Relaxed surfaces of Sr2CeO4 (Pbca)

Miller indices refer to the conventional cell with roughly a = 6.0 Å, b = 6.2 Å, c = 12.8 Å. A slab's termination, or an adsorbate's site, needn't be the most stable one. Unless it was free, the lattice is the bulk crystal's, which may come from another functional.

A (001) slab (4 Ce, 16 O and 8 Sr atoms), relaxed in r2SCAN:
28
Lattice="6.1339 0 0 0 6.262 0 0 0 26.0566" pbc="T T F"
O 0.628 2.786 7.849
O 2.439 5.917 7.849
Sr 0.164 0.379 8.004
Sr 2.903 3.51 8.004
O 4.227 1.95 9.398
O 4.974 5.081 9.398
Ce 3.085 0.013 9.866
Ce 6.116 3.144 9.866
O 1.138 1.157 10.273
O 1.929 4.289 10.273
Sr 3.139 2.789 11.832
Sr 6.062 5.92 11.832
O 3.69 0.319 11.992
O 5.511 3.45 11.992
O 0.623 0.319 14.065
O 2.444 3.45 14.065
Sr 0.072 2.789 14.224
Sr 2.995 5.92 14.224
O 4.205 1.157 15.783
O 4.996 4.289 15.783
Ce 0.018 0.013 16.19
Ce 3.049 3.144 16.19
O 1.16 1.95 16.658
O 1.907 5.081 16.658
Sr 3.231 0.379 18.053
Sr 5.97 3.51 18.053
O 3.695 2.786 18.207
O 5.506 5.917 18.207

A (100) slab (8 Ce, 32 O and 16 Sr atoms), relaxed in r2SCAN:
56
Lattice="6.262 0 0 0 12.5499 0 0 0 27.2098" pbc="T T F"
O 5.131 0.268 8.118
O 4.262 6.543 8.118
O 5.906 4.172 8.667
O 3.487 10.447 8.667
Sr 3.455 4.379 8.983
Ce 6.139 6.251 8.981
Sr 5.938 10.654 8.983
Ce 3.254 12.526 8.981
Sr 0.263 1.937 9.153
Sr 2.868 8.212 9.153
O 2.785 2.1 9.487
O 0.346 8.375 9.487
O 1.882 5.867 10.182
O 1.249 12.142 10.182
O 5.063 5.911 10.932
O 4.33 12.185 10.932
O 5.939 2.122 11.505
O 3.454 8.397 11.505
Sr 3.441 1.924 11.964
Sr 5.952 8.199 11.964
Ce 0.009 0.013 12.081
Sr 0.332 4.361 12.129
Ce 3.122 6.288 12.081
Sr 2.799 10.636 12.129
O 2.84 4.175 12.656
O 0.291 10.45 12.656
O 1.913 0.445 13.26
O 1.218 6.72 13.26
O 5.044 0.445 13.95
O 4.349 6.72 13.95
O 5.971 4.175 14.554
O 3.422 10.45 14.554
Ce 3.14 0.013 15.129
Sr 3.463 4.361 15.081
Ce 6.253 6.288 15.129
Sr 5.93 10.636 15.081
Sr 0.31 1.924 15.245
Sr 2.821 8.199 15.245
O 2.808 2.122 15.705
O 0.323 8.397 15.705
O 1.932 5.911 16.278
O 1.199 12.185 16.278
O 5.013 5.867 17.027
O 4.38 12.142 17.027
O 5.916 2.1 17.723
O 3.477 8.375 17.723
Sr 3.394 1.937 18.057
Sr 5.999 8.212 18.057
Sr 0.324 4.379 18.227
Ce 3.008 6.251 18.229
Sr 2.807 10.654 18.227
Ce 0.123 12.526 18.229
O 2.775 4.172 18.543
O 0.356 10.447 18.543
O 2 0.268 19.091
O 1.131 6.543 19.091
